Relaxed structures: P4/nmm BaHCl(001) on P4/nmm LaOF(001)

4 cells of BaHCl(001) on 5 of LaOF(001), with [010] along [120]; the film is strained by +3.9% and +3.9% in the plane and −4.2% along its normal. The learned potential PET-MAD placed the film on the substrate, for up to three pairs of terminations. DFT then relaxed up to 6 Å on each side of the interface, with the rest of the substrate held and the rest of the film rigid, and the same atoms of each slab alone.

The interface (24 Ba, 24 Cl, 40 F, 24 H, 40 La and 40 O atoms), relaxed in r2SCAN+rVV10:
192
Lattice="4.0587 8.1174 0 -8.1174 4.0587 0 0 0 56" pbc="T T F"
F -8.092 4.056 6.641
F -4.033 4.056 6.641
F 0.025 4.056 6.641
F -4.033 8.115 6.641
F 0.025 8.115 6.641
La -0.001 2.022 7.997
La -4.06 6.081 7.997
La -0.001 6.081 7.997
La -4.06 10.14 7.997
La -0.001 10.14 7.997
O -2.03 2.029 9.152
O -6.089 6.087 9.152
O -2.03 6.087 9.152
O 2.029 6.087 9.152
O -2.03 10.146 9.152
O -0.001 0.001 9.392
O -4.059 4.059 9.392
O -0.001 4.06 9.392
O -4.059 8.118 9.392
O -0.001 8.118 9.392
La -6.094 4.058 10.531
La -2.035 4.058 10.531
La 2.024 4.058 10.531
La -2.035 8.117 10.531
La 2.024 8.117 10.531
F 0 0 12.192
F -2.029 2.029 12.192
F -4.059 4.059 12.192
F 0 4.059 12.192
F -6.088 6.088 12.192
F -2.029 6.088 12.192
F 2.029 6.088 12.192
F -4.059 8.117 12.192
F 0 8.117 12.192
F -2.029 10.147 12.192
La -4.059 2.029 13.836
La 0 2.029 13.836
La -4.059 6.088 13.836
La 0 6.088 13.836
La -4.059 10.147 13.836
O 0 0 15.091
O -2.029 2.029 15.091
O -4.059 4.059 15.091
O 0 4.059 15.091
O -6.088 6.088 15.091
O -2.029 6.088 15.091
O 2.029 6.088 15.091
O -4.059 8.117 15.091
O 0 8.117 15.091
O -2.029 10.147 15.091
La -6.088 4.059 16.345
La -2.029 4.059 16.345
La 2.029 4.059 16.345
La -2.029 8.117 16.345
La 2.029 8.117 16.345
F 0 0 17.989
F -2.029 2.029 17.989
F -4.059 4.059 17.989
F 0 4.059 17.989
F -6.088 6.088 17.989
F -2.029 6.088 17.989
F 2.029 6.088 17.989
F -4.059 8.117 17.989
F 0 8.117 17.989
F -2.029 10.147 17.989
La -4.059 2.029 19.633
La 0 2.029 19.633
La -4.059 6.088 19.633
La 0 6.088 19.633
La -4.059 10.147 19.633
O 0 0 20.888
O -2.029 2.029 20.888
O -4.059 4.059 20.888
O 0 4.059 20.888
O -6.088 6.088 20.888
O -2.029 6.088 20.888
O 2.029 6.088 20.888
O -4.059 8.117 20.888
O 0 8.117 20.888
O -2.029 10.147 20.888
La -6.088 4.059 22.142
La -2.029 4.059 22.142
La 2.029 4.059 22.142
La -2.029 8.117 22.142
La 2.029 8.117 22.142
F 0 0 23.786
F -2.029 2.029 23.786
F -4.059 4.059 23.786
F 0 4.059 23.786
F -6.088 6.088 23.786
F -2.029 6.088 23.786
F 2.029 6.088 23.786
F -4.059 8.117 23.786
F 0 8.117 23.786
F -2.029 10.147 23.786
La -4.069 6.103 25.381
La -0.013 10.118 25.406
La -4.063 10.162 25.442
La -0.001 2.064 25.462
La 0.032 6.058 25.495
O -2.076 2.035 26.638
O -4.079 4.059 26.594
O -6.085 6.114 26.618
O -0.012 0.034 26.743
O -2.044 6.075 26.723
O 2.08 6.101 26.667
O -4.064 8.107 26.652
O 0.026 8.092 26.731
O -2.028 10.119 26.736
O 0.013 4.066 26.829
La -2.143 4.008 27.928
La -6.037 4.133 27.89
La -2.053 8.082 27.895
La -6 8.145 28.031
La 2.045 8.147 27.97
F -1.319 2.199 29.348
F -5.738 6.025 29.327
F 1.345 6.215 29.324
F -4.125 3.849 29.437
F -3.877 8.605 29.392
Cl -0.309 9.093 30.15
Cl -1.949 5.836 30.448
Cl -3.882 11.78 30.4
Cl 1.812 3.858 31.325
Ba -5.105 4.906 31.653
Ba -1.061 2.705 31.832
Ba 0.876 6.722 31.842
Ba -3.195 8.862 31.843
H -3.146 3.728 33.108
H 1.925 8.825 33.147
H -2.05 10.896 33.122
H -7.225 5.708 33.234
H -4.086 6.786 33.223
H -1.139 7.828 33.22
H -0.23 4.803 33.292
H -5.118 9.954 33.277
Ba -6.2 7.827 34.59
Ba -0.1 9.855 34.643
Ba -2.151 5.792 34.677
Ba -4.124 11.888 34.667
Cl -1.113 2.751 35.582
Cl -5.171 4.781 35.582
Cl 0.917 6.81 35.582
Cl -3.142 8.839 35.582
Cl -2.126 5.795 37.787
Cl -6.185 7.824 37.787
Cl -0.097 9.854 37.787
Cl -4.156 11.883 37.787
Ba -1.115 2.749 38.721
Ba -5.173 4.779 38.721
Ba 0.915 6.808 38.721
Ba -3.144 8.837 38.721
H -3.144 3.765 40.126
H -0.099 4.781 40.125
H -7.202 5.794 40.126
H -4.158 6.81 40.125
H -1.114 7.824 40.126
H 1.93 8.839 40.125
H -5.173 9.853 40.126
H -2.129 10.869 40.125
Ba -2.129 5.794 41.53
Ba -6.188 7.824 41.53
Ba -0.1 9.853 41.53
Ba -4.158 11.882 41.53
Cl -1.113 2.751 42.464
Cl -5.171 4.781 42.464
Cl 0.917 6.81 42.464
Cl -3.142 8.839 42.464
Cl -2.126 5.795 44.669
Cl -6.185 7.824 44.669
Cl -0.097 9.854 44.669
Cl -4.156 11.883 44.669
Ba -1.122 2.751 45.595
Ba -5.18 4.78 45.595
Ba 0.908 6.81 45.595
Ba -3.151 8.839 45.595
H -3.149 3.76 46.979
H -0.108 4.779 46.979
H -7.208 5.79 46.979
H -4.167 6.808 46.979
H -1.12 7.819 46.979
H 1.921 8.837 46.979
H -5.179 9.848 46.979
H -2.137 10.867 46.979
Ba -2.134 5.794 48.374
Ba -6.193 7.823 48.374
Ba -0.105 9.852 48.374
Ba -4.163 11.882 48.374
Cl -1.118 2.753 49.327
Cl -5.177 4.782 49.327
Cl 0.911 6.811 49.327
Cl -3.147 8.841 49.327

The strained slab of P4/nmm BaHCl(001) alone (24 Ba, 24 Cl and 24 H atoms), relaxed in r2SCAN+rVV10:
72
Lattice="4.0587 8.1174 0 -8.1174 4.0587 0 0 0 32" pbc="T T F"
Cl -2.125 5.804 6.809
Cl -6.186 7.828 6.808
Cl -0.095 9.856 6.805
Cl -4.146 11.884 6.81
Ba -1.113 2.76 7.758
Ba -5.175 4.787 7.755
Ba 0.916 6.815 7.757
Ba -3.14 8.847 7.754
H -3.145 3.769 9.143
H -0.098 4.784 9.143
H -7.202 5.801 9.146
H -4.159 6.809 9.145
H -1.112 7.832 9.147
H 1.932 8.839 9.146
H -5.174 9.856 9.145
H -2.126 10.868 9.145
Ba -2.126 5.801 10.521
Ba -6.185 7.829 10.521
Ba -0.098 9.857 10.521
Ba -4.157 11.887 10.523
Cl -1.11 2.753 11.45
Cl -5.168 4.782 11.45
Cl 0.919 6.811 11.45
Cl -3.139 8.841 11.45
Cl -2.123 5.796 13.655
Cl -6.182 7.825 13.655
Cl -0.094 9.855 13.655
Cl -4.153 11.884 13.655
Ba -1.112 2.751 14.589
Ba -5.17 4.78 14.589
Ba 0.918 6.809 14.589
Ba -3.141 8.839 14.589
H -3.141 3.766 15.994
H -0.097 4.782 15.993
H -7.2 5.796 15.994
H -4.155 6.811 15.993
H -1.111 7.825 15.994
H 1.933 8.841 15.993
H -5.17 9.855 15.994
H -2.126 10.87 15.993
Ba -2.126 5.796 17.398
Ba -6.185 7.825 17.398
Ba -0.097 9.854 17.398
Ba -4.155 11.884 17.398
Cl -1.11 2.753 18.332
Cl -5.168 4.782 18.332
Cl 0.919 6.811 18.332
Cl -3.139 8.841 18.332
Cl -2.123 5.796 20.537
Cl -6.182 7.825 20.537
Cl -0.094 9.855 20.537
Cl -4.153 11.884 20.537
Ba -1.119 2.752 21.463
Ba -5.178 4.782 21.463
Ba 0.911 6.811 21.463
Ba -3.148 8.84 21.463
H -3.147 3.762 22.847
H -0.105 4.78 22.847
H -7.205 5.791 22.847
H -4.164 6.809 22.847
H -1.117 7.82 22.847
H 1.924 8.839 22.847
H -5.176 9.85 22.847
H -2.134 10.868 22.847
Ba -2.131 5.795 24.242
Ba -6.19 7.824 24.242
Ba -0.102 9.854 24.242
Ba -4.16 11.883 24.242
Cl -1.115 2.754 25.195
Cl -5.174 4.783 25.195
Cl 0.914 6.813 25.195
Cl -3.144 8.842 25.195
